Relaxed structures from a DFT study of BH2OC(CH3)(CHC(CH3)(O)) adsorbed on Ru(10-11)

They can include metastable forms and reference structures, such as a clean host or a free molecule. Learned potentials proposed many of the starting structures, and made any amorphous part.

A slab (BC5H9O2Ru56), relaxed in rev-vdW-DF2 with the first 28 atoms held:
73
Lattice="9.7555 0 0 -4.8777 9.4871 0 0 0 22.5" pbc="T T F"
Ru 3.493 0 6
Ru 8.371 1.355 6
Ru 3.493 2.711 6
Ru -1.385 4.066 6
Ru 3.493 5.421 6
Ru -1.385 6.777 6
Ru 3.493 8.132 6
Ru 0.866 0 6.343
Ru 5.743 1.355 6.343
Ru 0.866 2.711 6.343
Ru 5.744 4.066 6.343
Ru 0.866 5.421 6.343
Ru 5.744 6.777 6.343
Ru 0.866 8.132 6.343
Ru 7.241 0 8.058
Ru 2.363 1.355 8.058
Ru 7.241 2.711 8.058
Ru 2.363 4.066 8.058
Ru -2.515 5.421 8.058
Ru 2.363 6.777 8.058
Ru -2.515 8.132 8.058
Ru 4.614 0 8.401
Ru -0.264 1.355 8.401
Ru 4.614 2.711 8.401
Ru -0.264 4.066 8.401
Ru 4.614 5.421 8.401
Ru -0.264 6.777 8.401
Ru 4.614 8.132 8.401
Ru 6.101 1.353 10.139
Ru 6.095 4.068 10.143
Ru 6.115 6.788 10.125
Ru 1.229 8.14 10.143
Ru 1.219 2.708 10.159
Ru 1.214 5.445 10.165
Ru -3.634 9.486 10.166
Ru 3.488 1.364 10.479
Ru 8.359 2.713 10.49
Ru 3.464 4.083 10.482
Ru -1.407 5.424 10.499
Ru 3.508 6.803 10.506
Ru -1.387 8.127 10.479
Ru 3.509 9.485 10.486
Ru 5.011 0.017 12.126
Ru 4.987 2.724 12.138
Ru 0.139 4.077 12.145
Ru 5.038 5.413 12.133
Ru 0.151 1.379 12.155
Ru 0.13 6.767 12.152
Ru 5.058 8.141 12.226
Ru 2.356 2.749 12.419
Ru 7.221 4.047 12.411
Ru 2.365 5.416 12.421
Ru 2.443 0.063 12.532
Ru 7.244 1.409 12.467
Ru -2.497 6.694 12.502
Ru 2.392 8.107 12.473
B 8.073 0.031 13.88
H 7.275 1.114 14.208
H 2.405 8.348 14.175
O -1.734 7.239 14.258
C 5.31 8.531 14.381
C -1.855 8.559 14.527
C -3.13 9.199 14.565
O 9.215 0.094 14.657
H 0.261 8.879 14.808
H 1.702 0.662 15.109
H 4.05 6.904 15.096
H 5.799 6.564 15.164
C 5.037 7.343 15.294
C -0.693 9.134 15.296
H 4.108 0.736 15.399
H 5.067 7.694 16.343
H -0.678 8.677 16.303

A slab (BC5H9O2Ru56), relaxed in rev-vdW-DF2 with the first 28 atoms held:
73
Lattice="9.7555 0 0 -4.8777 9.4871 0 0 0 22.5" pbc="T T F"
Ru 3.493 0 6
Ru 8.371 1.355 6
Ru 3.493 2.711 6
Ru -1.385 4.066 6
Ru 3.493 5.421 6
Ru -1.385 6.777 6
Ru 3.493 8.132 6
Ru 0.866 0 6.343
Ru 5.743 1.355 6.343
Ru 0.866 2.711 6.343
Ru 5.744 4.066 6.343
Ru 0.866 5.421 6.343
Ru 5.744 6.777 6.343
Ru 0.866 8.132 6.343
Ru 7.241 0 8.058
Ru 2.363 1.355 8.058
Ru 7.241 2.711 8.058
Ru 2.363 4.066 8.058
Ru -2.515 5.421 8.058
Ru 2.363 6.777 8.058
Ru -2.515 8.132 8.058
Ru 4.614 0 8.401
Ru -0.264 1.355 8.401
Ru 4.614 2.711 8.401
Ru -0.264 4.066 8.401
Ru 4.614 5.421 8.401
Ru -0.264 6.777 8.401
Ru 4.614 8.132 8.401
Ru 1.21 0 10.148
Ru 6.092 1.37 10.148
Ru 1.229 2.719 10.142
Ru 6.088 4.084 10.122
Ru 6.103 6.777 10.131
Ru 1.238 5.418 10.168
Ru 1.231 8.137 10.161
Ru 8.34 0.023 10.487
Ru 3.47 1.356 10.487
Ru -1.388 2.741 10.511
Ru 3.483 4.056 10.461
Ru -1.346 5.431 10.514
Ru 3.484 6.796 10.469
Ru -1.39 8.118 10.504
Ru 4.991 0.043 12.134
Ru 0.125 1.336 12.144
Ru 4.995 2.718 12.136
Ru 4.986 5.442 12.122
Ru 4.994 8.149 12.13
Ru 0.117 4.057 12.241
Ru 0.173 6.803 12.186
Ru 2.336 0.005 12.414
Ru 7.215 1.364 12.417
Ru 2.377 2.661 12.415
Ru 7.215 4.049 12.471
Ru 2.444 5.347 12.505
Ru -2.519 6.82 12.485
Ru 2.355 8.152 12.464
B -1.766 5.411 13.934
O 1.168 7.325 14.048
H 7.079 4.248 14.152
H -2.535 6.526 14.225
C 0.29 4.379 14.393
C 1.65 4.965 14.528
C 2.016 6.343 14.497
O -0.706 5.346 14.805
H 0.899 2.375 14.991
H 3.577 7.76 15
H -0.858 2.652 15.051
H 2.365 4.34 15.077
C 0.12 3.118 15.229
C 3.116 6.846 15.4
H 3.9 6.086 15.525
H 0.198 3.384 16.3
H 2.683 7.078 16.39

A slab (BC5H9O2Ru56), relaxed in rev-vdW-DF2 with the first 28 atoms held:
73
Lattice="9.7555 0 0 -4.8777 9.4871 0 0 0 22.5" pbc="T T F"
Ru 3.493 0 6
Ru 8.371 1.355 6
Ru 3.493 2.711 6
Ru -1.385 4.066 6
Ru 3.493 5.421 6
Ru -1.385 6.777 6
Ru 3.493 8.132 6
Ru 0.866 0 6.343
Ru 5.743 1.355 6.343
Ru 0.866 2.711 6.343
Ru 5.744 4.066 6.343
Ru 0.866 5.421 6.343
Ru 5.744 6.777 6.343
Ru 0.866 8.132 6.343
Ru 7.241 0 8.058
Ru 2.363 1.355 8.058
Ru 7.241 2.711 8.058
Ru 2.363 4.066 8.058
Ru -2.515 5.421 8.058
Ru 2.363 6.777 8.058
Ru -2.515 8.132 8.058
Ru 4.614 0 8.401
Ru -0.264 1.355 8.401
Ru 4.614 2.711 8.401
Ru -0.264 4.066 8.401
Ru 4.614 5.421 8.401
Ru -0.264 6.777 8.401
Ru 4.614 8.132 8.401
Ru 1.23 0.013 10.129
Ru 1.217 2.72 10.123
Ru 6.093 6.786 10.142
Ru 1.233 8.148 10.146
Ru 6.096 1.369 10.164
Ru 6.076 4.061 10.165
Ru 1.223 5.419 10.161
Ru 8.36 0.016 10.469
Ru 3.472 1.354 10.503
Ru 8.335 2.716 10.483
Ru 3.462 4.072 10.522
Ru -1.426 5.412 10.46
Ru 3.472 6.784 10.501
Ru -1.391 8.155 10.481
Ru 0.169 1.347 12.122
Ru 0.151 4.038 12.127
Ru 0.113 6.761 12.125
Ru 5.06 8.161 12.131
Ru 4.982 2.713 12.192
Ru 5.014 5.436 12.16
Ru 0.228 9.479 12.18
Ru 7.305 1.415 12.442
Ru 7.23 4.092 12.407
Ru -2.556 6.765 12.404
Ru 2.314 2.738 12.509
Ru 2.372 5.429 12.505
Ru 2.443 8.139 12.452
Ru -2.494 9.465 12.553
H -0.119 6.595 13.865
B 1.216 6.913 13.938
O 3.713 2.281 13.99
C 0.737 9.409 14.25
C 3.249 1.02 14.337
C -0.726 9.36 14.283
H 1.873 5.944 14.426
O 1.488 8.194 14.55
H 7.387 1.207 14.565
H -1.158 8.435 14.686
C 6.35 1.029 14.972
H 5.789 1.969 14.98
H 1.473 1.82 15.281
C 2.242 1.058 15.471
H 1.746 0.085 15.589
H 6.547 0.706 16.01
H 2.763 1.305 16.413

A slab (BC5H9O2Ru56), relaxed in rev-vdW-DF2 with the first 28 atoms held:
73
Lattice="9.7555 0 0 -4.8777 9.4871 0 0 0 22.5" pbc="T T F"
Ru 3.493 0 6
Ru 8.371 1.355 6
Ru 3.493 2.711 6
Ru -1.385 4.066 6
Ru 3.493 5.421 6
Ru -1.385 6.777 6
Ru 3.493 8.132 6
Ru 0.866 0 6.343
Ru 5.743 1.355 6.343
Ru 0.866 2.711 6.343
Ru 5.744 4.066 6.343
Ru 0.866 5.421 6.343
Ru 5.744 6.777 6.343
Ru 0.866 8.132 6.343
Ru 7.241 0 8.058
Ru 2.363 1.355 8.058
Ru 7.241 2.711 8.058
Ru 2.363 4.066 8.058
Ru -2.515 5.421 8.058
Ru 2.363 6.777 8.058
Ru -2.515 8.132 8.058
Ru 4.614 0 8.401
Ru -0.264 1.355 8.401
Ru 4.614 2.711 8.401
Ru -0.264 4.066 8.401
Ru 4.614 5.421 8.401
Ru -0.264 6.777 8.401
Ru 4.614 8.132 8.401
Ru 1.227 0.005 10.131
Ru 6.08 1.368 10.123
Ru 6.099 4.067 10.124
Ru 1.213 5.424 10.137
Ru 1.221 8.133 10.136
Ru 1.209 2.72 10.168
Ru 6.102 6.786 10.164
Ru 3.46 1.372 10.477
Ru -1.381 2.694 10.492
Ru 3.465 4.078 10.507
Ru -1.405 5.441 10.488
Ru 3.489 6.781 10.485
Ru -1.401 8.139 10.478
Ru 3.502 9.476 10.491
Ru 4.996 0.021 12.134
Ru 5.006 2.712 12.133
Ru 0.075 1.373 12.203
Ru 0.113 4.093 12.154
Ru 5.013 5.412 12.169
Ru 0.118 6.78 12.17
Ru 5.04 8.13 12.232
Ru 2.416 0.036 12.42
Ru 7.178 1.386 12.382
Ru 7.196 4.065 12.41
Ru -2.496 6.744 12.44
Ru 2.333 8.166 12.434
Ru 2.386 2.681 12.482
Ru 2.379 5.391 12.497
H 0.645 8.187 13.348
H 0.669 5.409 13.374
B 3.778 6.78 13.455
O 2.031 1.24 14.13
C 9.633 0.05 14.282
C 0.649 1.282 14.298
C 5.193 8.147 14.373
H 8.587 0.191 14.581
H -2.909 6.776 14.743
O 4.119 7.242 14.732
H 0.63 3.337 14.973
C -3.306 7.753 15.11
H -2.52 8.516 15.052
C 0.194 2.366 15.248
H -0.901 2.459 15.246
H -3.561 7.582 16.172
H 0.527 2.112 16.27
